Relaxed surfaces of SrBe4O5 (Pmn21)

Miller indices refer to the conventional cell with roughly a = 8.8 Å, b = 5.3 Å, c = 4.6 Å. A slab's termination, or an adsorbate's site, needn't be the most stable one. Unless it was free, the lattice is the bulk crystal's, which may come from another functional.

A (100) slab (16 Be, 20 O and 4 Sr atoms), relaxed in r2SCAN:
40
Lattice="4.5857 0 0 0 10.6534 0 0 0 24.2498" pbc="T T F"
O 0.029 0.287 7.534
Sr 2.315 10.268 7.599
Be 4.575 0.622 9.053
O 3.039 0.669 9.695
Be 4.585 5.938 9.654
O 0.76 7.298 9.683
O 3.035 8.668 9.702
Be 4.578 8.661 9.728
O 0.751 1.982 9.771
Be 2.293 2.019 9.849
Be 2.313 7.306 9.764
Be 4.579 3.323 9.938
O 3.086 5.999 9.928
O 0.75 9.972 9.888
O 0.741 4.672 10.078
O 3.068 3.289 10.18
Be 2.276 10.005 10.459
Be 2.308 4.662 10.637
Sr 4.561 0.615 11.872
O 2.334 10.246 12.014
O 2.334 4.92 12.235
Sr 4.561 5.942 12.378
Be 2.308 9.989 13.613
Be 2.276 4.679 13.791
O 3.068 8.616 14.07
O 0.741 9.998 14.171
O 3.086 0.672 14.322
Be 4.579 8.65 14.311
O 0.75 4.645 14.362
Be 2.293 7.345 14.4
Be 2.313 1.979 14.486
O 3.035 3.341 14.548
Be 4.578 3.335 14.521
O 0.751 7.308 14.479
Be 4.585 0.611 14.596
O 0.76 1.971 14.567
O 3.039 5.995 14.554
Be 4.575 5.948 15.197
Sr 2.315 4.941 16.65
O 0.029 5.613 16.716

A (100) slab with F added as an adsorbate (32 Be, 1 F, 40 O and 8 Sr atoms, net moment 1 μB), relaxed in r2SCAN with the first 44 atoms held:
81
Lattice="9.1715 0 0 0 10.6534 0 0 0 24.2498" pbc="T T F"
O 0.029 0.287 6.284
O 4.615 0.287 6.284
Sr 2.315 10.268 6.349
Sr 6.901 10.268 6.349
Be 4.575 0.622 7.803
Be 9.161 0.622 7.803
O 3.039 0.669 8.445
O 7.624 0.669 8.445
Be 4.585 5.938 8.404
Be 9.171 5.938 8.404
O 0.76 7.298 8.433
O 5.346 7.298 8.433
O 0.751 1.982 8.521
O 5.337 1.982 8.521
Be 2.313 7.306 8.514
Be 6.899 7.306 8.514
O 3.035 8.668 8.452
Be 4.578 8.661 8.478
O 7.621 8.668 8.452
Be 9.163 8.661 8.478
Be 2.293 2.019 8.599
Be 6.879 2.019 8.599
O 0.75 9.972 8.638
O 5.336 9.972 8.638
Be 4.579 3.323 8.688
Be 9.164 3.323 8.688
O 3.086 5.999 8.678
O 7.672 5.999 8.678
O 0.741 4.672 8.828
O 5.327 4.672 8.828
O 3.068 3.289 8.93
O 7.653 3.289 8.93
Be 2.276 10.005 9.209
Be 6.861 10.005 9.209
Be 2.308 4.662 9.387
Be 6.894 4.662 9.387
Sr 4.561 0.615 10.622
Sr 9.147 0.615 10.622
O 2.334 10.246 10.764
O 6.92 10.246 10.764
O 2.334 4.92 10.985
O 6.92 4.92 10.985
Sr 4.561 5.942 11.128
Sr 9.147 5.942 11.128
Be 2.319 9.898 12.353
Be 6.913 9.933 12.37
Be 6.883 4.539 12.489
Be 2.31 4.601 12.53
O 3.087 8.48 12.747
O 7.674 8.48 12.743
O 0.764 9.879 12.913
O 5.342 9.871 12.913
O 3.095 0.539 13.107
O 7.687 0.532 13.141
O 5.341 1.848 13.061
Be 4.609 3.191 13.116
O 7.66 3.24 13.085
O 0.777 4.549 13.147
O 5.351 4.531 13.074
Be 4.597 8.541 13.054
Be 0 8.555 13.052
O 0.783 1.861 13.203
Be 2.332 1.852 13.173
O 3.053 3.23 13.202
Be 9.167 3.206 13.153
Be 2.319 7.236 13.175
Be 6.903 7.231 13.176
Be 0.003 0.493 13.341
Be 4.614 0.506 13.302
O 3.066 5.882 13.346
O 0.77 7.207 13.283
O 5.356 7.195 13.264
O 7.656 5.887 13.376
Be 6.904 1.859 13.557
Be 4.64 5.825 13.927
Be 0.018 5.855 13.883
F 6.813 2.094 15.178
Sr 6.869 4.458 15.305
Sr 2.509 4.631 15.351
O 0.18 5.38 15.424
O 4.676 5.409 15.447

A (100) slab with F added as an adsorbate (32 Be, 1 F, 40 O and 8 Sr atoms, net moment 1 μB), relaxed in r2SCAN with the first 44 atoms held:
81
Lattice="9.1715 0 0 0 10.6534 0 0 0 24.2498" pbc="T T F"
O 0.029 0.287 6.284
O 4.615 0.287 6.284
Sr 2.315 10.268 6.349
Sr 6.901 10.268 6.349
Be 4.575 0.622 7.803
Be 9.161 0.622 7.803
O 3.039 0.669 8.445
O 7.624 0.669 8.445
Be 4.585 5.938 8.404
Be 9.171 5.938 8.404
O 0.76 7.298 8.433
O 5.346 7.298 8.433
O 0.751 1.982 8.521
O 5.337 1.982 8.521
Be 2.313 7.306 8.514
Be 6.899 7.306 8.514
O 3.035 8.668 8.452
Be 4.578 8.661 8.478
O 7.621 8.668 8.452
Be 9.163 8.661 8.478
Be 2.293 2.019 8.599
Be 6.879 2.019 8.599
O 0.75 9.972 8.638
O 5.336 9.972 8.638
Be 4.579 3.323 8.688
Be 9.164 3.323 8.688
O 3.086 5.999 8.678
O 7.672 5.999 8.678
O 0.741 4.672 8.828
O 5.327 4.672 8.828
O 3.068 3.289 8.93
O 7.653 3.289 8.93
Be 2.276 10.005 9.209
Be 6.861 10.005 9.209
Be 2.308 4.662 9.387
Be 6.894 4.662 9.387
Sr 4.561 0.615 10.622
Sr 9.147 0.615 10.622
O 2.334 10.246 10.764
O 6.92 10.246 10.764
O 2.334 4.92 10.985
O 6.92 4.92 10.985
Sr 4.561 5.942 11.128
Sr 9.147 5.942 11.128
Be 2.332 9.967 12.346
Be 6.921 9.976 12.365
Be 2.27 4.644 12.53
Be 6.926 4.645 12.548
O 3.123 8.581 12.775
O 7.677 8.584 12.796
O 0.779 9.972 12.92
O 5.369 9.966 12.946
O 3.132 0.637 13.045
O 0.8 1.934 13.022
Be 0.022 8.646 13.011
O 7.703 0.643 13.072
Be 2.333 1.939 13.098
O 0.801 7.312 13.086
Be 2.341 7.323 13.125
Be 4.618 8.632 13.071
Be 6.943 1.962 13.193
O 3.061 3.306 13.221
Be 4.597 3.288 13.245
O 7.644 3.328 13.24
O 5.355 4.626 13.152
O 0.789 4.655 13.181
Be 6.921 7.32 13.186
Be 0.045 0.608 13.289
Be 4.624 0.585 13.334
O 5.38 1.948 13.256
O 7.671 5.973 13.316
O 5.371 7.283 13.295
O 3.084 5.977 13.371
Be 0.054 3.27 13.514
Be 4.631 5.931 13.877
Be 0.076 6.063 13.892
F 0.149 3.136 15.233
Sr 2.093 4.708 15.334
Sr 7.361 4.726 15.41
O 4.826 5.364 15.388
O 0.154 5.96 15.441

A (100) slab with F added as an adsorbate (32 Be, 1 F, 40 O and 8 Sr atoms, net moment 0.5 μB), relaxed in r2SCAN with the first 44 atoms held:
81
Lattice="9.1715 0 0 0 10.6534 0 0 0 24.2498" pbc="T T F"
O 0.029 0.287 6.284
O 4.615 0.287 6.284
Sr 2.315 10.268 6.349
Sr 6.901 10.268 6.349
Be 4.575 0.622 7.803
Be 9.161 0.622 7.803
O 3.039 0.669 8.445
O 7.624 0.669 8.445
Be 4.585 5.938 8.404
Be 9.171 5.938 8.404
O 0.76 7.298 8.433
O 5.346 7.298 8.433
O 0.751 1.982 8.521
O 5.337 1.982 8.521
Be 2.313 7.306 8.514
Be 6.899 7.306 8.514
O 3.035 8.668 8.452
Be 4.578 8.661 8.478
O 7.621 8.668 8.452
Be 9.163 8.661 8.478
Be 2.293 2.019 8.599
Be 6.879 2.019 8.599
O 0.75 9.972 8.638
O 5.336 9.972 8.638
Be 4.579 3.323 8.688
Be 9.164 3.323 8.688
O 3.086 5.999 8.678
O 7.672 5.999 8.678
O 0.741 4.672 8.828
O 5.327 4.672 8.828
O 3.068 3.289 8.93
O 7.653 3.289 8.93
Be 2.276 10.005 9.209
Be 6.861 10.005 9.209
Be 2.308 4.662 9.387
Be 6.894 4.662 9.387
Sr 4.561 0.615 10.622
Sr 9.147 0.615 10.622
O 2.334 10.246 10.764
O 6.92 10.246 10.764
O 2.334 4.92 10.985
O 6.92 4.92 10.985
Sr 4.561 5.942 11.128
Sr 9.147 5.942 11.128
Be 2.293 9.978 12.367
Be 6.937 9.995 12.38
Be 6.886 4.646 12.524
Be 2.291 4.654 12.525
O 0.804 2.01 12.607
O 3.091 8.574 12.795
O 7.672 8.577 12.805
O 0.77 9.983 12.93
O 5.349 9.969 12.937
O 3.12 0.668 13.003
O 7.703 0.652 12.999
Be 2.3 1.962 12.97
Be 0.027 3.268 13.021
O 0.766 4.626 13.132
O 5.353 4.613 13.111
Be 4.596 8.63 13.071
Be 0.017 8.669 13.082
Be 6.942 1.929 13.188
O 3.052 3.315 13.223
Be 4.593 3.286 13.235
O 7.652 3.316 13.211
Be 2.31 7.325 13.18
Be 6.901 7.324 13.182
Be 4.602 0.588 13.342
O 5.376 1.951 13.306
O 7.642 5.958 13.33
O 0.764 7.284 13.259
O 5.35 7.271 13.278
O 3.055 5.96 13.35
Be 0.07 0.681 13.511
Be 0.02 5.945 13.911
Be 4.604 5.909 13.92
F 0.271 1.195 14.941
Sr 2.308 4.666 15.316
Sr 6.993 4.683 15.321
O 4.688 5.427 15.439
O 0.072 5.551 15.456

A (100) slab (32 Be, 40 O and 8 Sr atoms), relaxed in r2SCAN with the first 44 atoms held:
80
Lattice="9.1715 0 0 0 10.6534 0 0 0 24.2498" pbc="T T F"
O 0.029 0.287 6.284
O 4.615 0.287 6.284
Sr 2.315 10.268 6.349
Sr 6.901 10.268 6.349
Be 4.575 0.622 7.803
Be 9.161 0.622 7.803
O 3.039 0.669 8.445
O 7.624 0.669 8.445
Be 4.585 5.938 8.404
Be 9.171 5.938 8.404
O 0.76 7.298 8.433
O 5.346 7.298 8.433
O 0.751 1.982 8.521
O 5.337 1.982 8.521
Be 2.313 7.306 8.514
Be 6.899 7.306 8.514
O 3.035 8.668 8.452
Be 4.578 8.661 8.478
O 7.621 8.668 8.452
Be 9.163 8.661 8.478
Be 2.293 2.019 8.599
Be 6.879 2.019 8.599
O 0.75 9.972 8.638
O 5.336 9.972 8.638
Be 4.579 3.323 8.688
Be 9.164 3.323 8.688
O 3.086 5.999 8.678
O 7.672 5.999 8.678
O 0.741 4.672 8.828
O 5.327 4.672 8.828
O 3.068 3.289 8.93
O 7.653 3.289 8.93
Be 2.276 10.005 9.209
Be 6.861 10.005 9.209
Be 2.308 4.662 9.387
Be 6.894 4.662 9.387
Sr 4.561 0.615 10.622
Sr 9.147 0.615 10.622
O 2.334 10.246 10.764
O 6.92 10.246 10.764
O 2.334 4.92 10.985
O 6.92 4.92 10.985
Sr 4.561 5.942 11.128
Sr 9.147 5.942 11.128
Be 2.31 9.982 12.361
Be 6.896 9.982 12.361
Be 2.278 4.673 12.539
Be 6.863 4.674 12.539
O 3.071 8.606 12.812
O 7.658 8.606 12.811
O 0.745 9.99 12.921
O 5.331 9.99 12.922
O 3.089 0.664 13.072
O 7.676 0.664 13.072
O 0.754 4.638 13.108
O 5.339 4.639 13.11
Be 4.581 8.642 13.061
Be 9.168 8.642 13.061
Be 2.317 1.972 13.23
Be 6.902 1.971 13.228
O 0.754 7.301 13.235
Be 2.295 7.338 13.152
O 5.34 7.302 13.236
Be 6.882 7.338 13.152
Be 0.003 0.603 13.346
Be 4.588 0.603 13.344
O 0.763 1.964 13.309
O 5.348 1.965 13.303
O 3.038 3.334 13.29
Be 4.58 3.328 13.264
O 7.624 3.333 13.289
Be 9.166 3.327 13.264
O 3.041 5.988 13.308
O 7.627 5.989 13.307
Be 4.577 5.942 13.948
Be 9.163 5.938 13.948
Sr 2.317 4.926 15.398
Sr 6.901 4.925 15.397
O 0.032 5.598 15.467
O 4.617 5.601 15.468

A (100) slab (32 Be, 40 O and 8 Sr atoms), relaxed in HSE06+D4 with the first 44 atoms held:
80
Lattice="9.1715 0 0 0 10.6534 0 0 0 24.2498" pbc="T T F"
O 0.029 0.287 6.284
O 4.615 0.287 6.284
Sr 2.315 10.268 6.349
Sr 6.901 10.268 6.349
Be 4.575 0.622 7.803
Be 9.161 0.622 7.803
O 3.039 0.669 8.445
O 7.624 0.669 8.445
Be 4.585 5.938 8.404
Be 9.171 5.938 8.404
O 0.76 7.298 8.433
O 5.346 7.298 8.433
O 0.751 1.982 8.521
O 5.337 1.982 8.521
Be 2.313 7.306 8.514
Be 6.899 7.306 8.514
O 3.035 8.668 8.452
Be 4.578 8.661 8.478
O 7.621 8.668 8.452
Be 9.163 8.661 8.478
Be 2.293 2.019 8.599
Be 6.879 2.019 8.599
O 0.75 9.972 8.638
O 5.336 9.972 8.638
Be 4.579 3.323 8.688
Be 9.164 3.323 8.688
O 3.086 5.999 8.678
O 7.672 5.999 8.678
O 0.741 4.672 8.828
O 5.327 4.672 8.828
O 3.068 3.289 8.93
O 7.653 3.289 8.93
Be 2.276 10.005 9.209
Be 6.861 10.005 9.209
Be 2.308 4.662 9.387
Be 6.894 4.662 9.387
Sr 4.561 0.615 10.622
Sr 9.147 0.615 10.622
O 2.334 10.246 10.764
O 6.92 10.246 10.764
O 2.334 4.92 10.985
O 6.92 4.92 10.985
Sr 4.561 5.942 11.128
Sr 9.147 5.942 11.128
Be 2.304 9.995 12.351
Be 6.89 9.995 12.351
Be 2.271 4.678 12.526
Be 6.857 4.678 12.526
O 3.064 8.622 12.814
O 7.65 8.622 12.814
O 0.735 10.003 12.907
O 5.321 10.003 12.907
Be 4.574 8.657 13.046
Be 9.159 8.657 13.046
O 3.083 0.68 13.057
O 7.668 0.68 13.057
O 0.742 4.646 13.087
O 5.328 4.646 13.087
Be 2.289 7.354 13.139
Be 6.874 7.354 13.139
O 0.756 1.977 13.239
Be 2.309 1.985 13.192
O 5.342 1.977 13.239
Be 6.894 1.985 13.192
Be 4.571 3.336 13.225
Be 9.157 3.336 13.225
O 0.747 7.314 13.204
O 5.333 7.314 13.204
Be 4.581 0.619 13.314
Be 9.166 0.619 13.314
O 3.032 3.343 13.267
O 7.617 3.343 13.267
O 3.032 6.003 13.298
O 7.618 6.003 13.298
Be 4.574 5.946 13.926
Be 9.16 5.946 13.926
Sr 2.325 4.959 15.383
Sr 6.911 4.959 15.383
O 0.038 5.608 15.442
O 4.624 5.608 15.442
